Relaxed structures: Y2Au2Pb

The outermost plane of Au on both faces of a (100) film of Y2Au2Pb was replaced by Cu, Ag or Cd. The film has 20 atoms in its cell. They relaxed, at the in-plane lattice that an earlier step gave it.

A (100) film of Y2Au2Pb, about 8 Å thick, relaxed in PBEsol:
20
Lattice="7.9471 0 0 0 7.3379 0 0 0 19.9159" pbc="T T F"
Y 1.42 3.669 6.846
Au 7.003 1.799 6.909
Au 7.003 5.539 6.909
Y 1.441 0 7.067
Pb 4.022 1.827 7.729
Pb 4.022 5.511 7.729
Au 0.91 2.032 9.125
Au 0.91 5.305 9.125
Y 6.635 0 9.223
Y 6.368 3.669 9.216
Y 2.395 0 10.7
Y 2.662 3.669 10.693
Au 4.884 1.637 10.79
Au 4.884 5.701 10.79
Pb 0.049 1.842 12.187
Pb 0.049 5.496 12.187
Y 5.415 3.669 12.849
Au 3.03 1.87 13.007
Au 3.03 5.468 13.007
Y 5.393 0 13.07

A (100) film of Y2Au2Pb, about 8 Å thick, relaxed in r2SCAN:
20
Lattice="7.9471 0 0 0 7.3379 0 0 0 19.9159" pbc="T T F"
Au 7.03 1.818 6.804
Y 1.474 3.669 6.842
Au 7.03 5.52 6.804
Y 1.463 0 7.012
Pb 4.047 1.82 7.636
Pb 4.047 5.518 7.636
Au 0.881 2.002 9.112
Au 0.881 5.336 9.112
Y 6.548 0 9.154
Y 6.335 3.669 9.184
Y 2.362 0 10.732
Au 4.855 1.667 10.803
Y 2.574 3.669 10.762
Au 4.855 5.671 10.803
Pb 0.073 1.849 12.28
Pb 0.073 5.489 12.28
Y 5.436 3.669 12.904
Y 5.447 0 13.074
Au 3.057 1.851 13.112
Au 3.057 5.487 13.112

A (100) film of Y2Au2Pb, about 8 Å thick, with Cu for the outermost Au, relaxed in PBEsol:
20
Lattice="7.9471 0 0 0 7.3379 0 0 0 19.2211" pbc="T T F"
Y 1.528 3.669 6.563
Y 1.449 0 6.691
Cu 6.981 1.892 6.743
Cu 6.981 5.446 6.743
Pb 4.114 1.8 7.339
Pb 4.114 5.538 7.339
Au 0.83 1.956 8.696
Au 0.83 5.381 8.696
Y 6.53 0 8.914
Y 6.376 3.669 8.951
Y 2.402 0 10.27
Y 2.557 3.669 10.307
Au 4.804 1.712 10.525
Au 4.804 5.625 10.525
Pb 0.141 1.869 11.882
Pb 0.141 5.469 11.882
Cu 3.008 1.777 12.478
Y 5.423 3.669 12.53
Cu 3.008 5.561 12.478
Y 5.502 0 12.658

A (100) film of Y2Au2Pb, about 8 Å thick, with Cu for the outermost Au, relaxed in r2SCAN:
20
Lattice="7.9471 0 0 0 7.3379 0 0 0 19.2211" pbc="T T F"
Y 1.563 3.669 6.543
Y 1.482 0 6.625
Cu 6.995 1.924 6.66
Cu 6.995 5.414 6.66
Pb 4.148 1.798 7.229
Pb 4.148 5.54 7.229
Au 0.805 1.927 8.666
Au 0.805 5.411 8.666
Y 6.452 0 8.867
Y 6.341 3.669 8.923
Y 2.368 0 10.298
Y 2.479 3.669 10.354
Au 4.779 1.742 10.555
Au 4.779 5.596 10.555
Pb 0.174 1.871 11.992
Pb 0.174 5.467 11.992
Cu 3.022 1.745 12.561
Y 5.456 3.669 12.597
Cu 3.022 5.593 12.561
Y 5.537 0 12.678

A (100) film of Y2Au2Pb, about 8 Å thick, with Ag for the outermost Au, relaxed in PBEsol:
20
Lattice="7.9471 0 0 0 7.3379 0 0 0 19.2211" pbc="T T F"
Ag 6.949 2.079 6.49
Y 1.662 3.669 6.509
Ag 6.949 5.259 6.49
Y 1.432 0 6.695
Pb 4.065 1.747 7.425
Pb 4.065 5.591 7.425
Au 0.848 2.043 8.679
Au 0.848 5.294 8.679
Y 6.587 0 8.89
Y 6.332 3.669 9.007
Y 2.358 0 10.214
Y 2.614 3.669 10.331
Au 4.821 1.626 10.542
Au 4.821 5.712 10.542
Pb 0.091 1.922 11.796
Pb 0.091 5.416 11.796
Y 5.406 3.669 12.526
Y 5.636 0 12.712
Ag 2.975 1.59 12.731
Ag 2.975 5.748 12.731

A (100) film of Y2Au2Pb, about 8 Å thick, with Ag for the outermost Au, relaxed in r2SCAN:
20
Lattice="7.9471 0 0 0 7.3379 0 0 0 19.2211" pbc="T T F"
Ag 6.968 2.078 6.379
Ag 6.968 5.26 6.379
Y 1.702 3.669 6.474
Y 1.45 0 6.639
Pb 4.086 1.728 7.353
Pb 4.086 5.61 7.353
Au 0.821 2.039 8.647
Au 0.821 5.299 8.647
Y 6.544 0 8.874
Y 6.289 3.669 8.983
Y 2.316 0 10.238
Y 2.57 3.669 10.347
Au 4.794 1.63 10.574
Au 4.794 5.708 10.574
Pb 0.113 1.941 11.868
Pb 0.113 5.397 11.868
Y 5.423 3.669 12.582
Y 5.675 0 12.747
Ag 2.995 1.591 12.842
Ag 2.995 5.747 12.842

A (100) film of Y2Au2Pb, about 8 Å thick, with Cd for the outermost Au, relaxed in PBEsol:
20
Lattice="7.9471 0 0 0 7.3379 0 0 0 19.2211" pbc="T T F"
Cd 6.955 1.997 6.266
Cd 6.955 5.34 6.266
Y 1.748 3.669 6.554
Y 1.48 0 6.762
Pb 4.089 1.731 7.443
Pb 4.089 5.607 7.443
Au 0.786 2.083 8.682
Au 0.786 5.255 8.682
Y 6.592 0 8.88
Y 6.257 3.669 8.999
Y 2.283 0 10.222
Y 2.619 3.669 10.341
Au 4.759 1.586 10.539
Au 4.759 5.752 10.539
Pb 0.115 1.938 11.778
Pb 0.115 5.4 11.778
Y 5.453 3.669 12.459
Y 5.721 0 12.667
Cd 2.982 1.671 12.955
Cd 2.982 5.666 12.955

A (100) film of Y2Au2Pb, about 8 Å thick, with Cd for the outermost Au, relaxed in r2SCAN:
20
Lattice="7.9471 0 0 0 7.3379 0 0 0 19.2211" pbc="T T F"
Cd 6.966 1.989 6.152
Cd 6.966 5.349 6.152
Y 1.746 3.669 6.514
Y 1.494 0 6.705
Pb 4.104 1.738 7.381
Pb 4.104 5.6 7.381
Au 0.775 2.075 8.66
Au 0.775 5.262 8.66
Y 6.562 0 8.842
Y 6.243 3.669 8.982
Y 2.27 0 10.239
Y 2.589 3.669 10.379
Au 4.748 1.593 10.561
Au 4.748 5.744 10.561
Pb 0.131 1.931 11.84
Pb 0.131 5.407 11.84
Y 5.467 3.669 12.516
Y 5.719 0 12.707
Cd 2.993 1.68 13.069
Cd 2.993 5.658 13.069
